Relaxed structures: AlP

In AlP, every P atom was replaced by N or Sb. Each began in the structure of AlP, and the atoms and the lattice relaxed within its symmetry.

AlP (P63/mmc), relaxed in TM (VASP):
{"group": "P6_3/mmc", "cell": {"a": 3.556, "c": 5.711}, "sites": [["Al", "2a", 0, 0, 0], ["P", "2c", "1/3", "2/3", 0.25]]}

AlN (P63/mmc), relaxed in LAK (VASP):
{"group": "P6_3/mmc", "cell": {"a": 2.836, "c": 4.835}, "sites": [["Al", "2a", 0, 0, 0], ["N", "2c", "1/3", "2/3", 0.25]]}

AlN (P63/mmc), relaxed in HSE06 (our DFT code):
{"group": "P6_3/mmc", "cell": {"a": 2.825, "c": 4.835}, "sites": [["Al", "2a", 0, 0, 0], ["N", "2c", "1/3", "2/3", 0.25]]}

AlN (P63/mmc), relaxed in LDA (CP2K):
{"group": "P6_3/mmc", "cell": {"a": 2.809, "c": 4.804}, "sites": [["Al", "2a", 0, 0, 0], ["N", "2c", "1/3", "2/3", 0.25]]}

AlSb (P63/mmc), relaxed in r2SCAN (our DFT code):
{"group": "P6_3/mmc", "cell": {"a": 4.112, "c": 6.382}, "sites": [["Al", "2a", 0, 0, 0], ["Sb", "2c", "1/3", "2/3", 0.25]]}

AlSb (P63/mmc), relaxed in LDA (GPAW):
{"group": "P6_3/mmc", "cell": {"a": 4.022, "c": 6.411}, "sites": [["Al", "2a", 0, 0, 0], ["Sb", "2c", "1/3", "2/3", 0.25]]}

AlSb (P63/mmc), relaxed in TM (VASP):
{"group": "P6_3/mmc", "cell": {"a": 4.055, "c": 6.349}, "sites": [["Al", "2a", 0, 0, 0], ["Sb", "2c", "1/3", "2/3", 0.25]]}

AlSb (P63/mmc), relaxed in LAK (VASP):
{"group": "P6_3/mmc", "cell": {"a": 4.228, "c": 6.238}, "sites": [["Al", "2a", 0, 0, 0], ["Sb", "2c", "1/3", "2/3", 0.25]]}

AlSb (P63/mmc), relaxed in HSE06 (our DFT code):
{"group": "P6_3/mmc", "cell": {"a": 4.097, "c": 6.369}, "sites": [["Al", "2a", 0, 0, 0], ["Sb", "2c", "1/3", "2/3", 0.25]]}
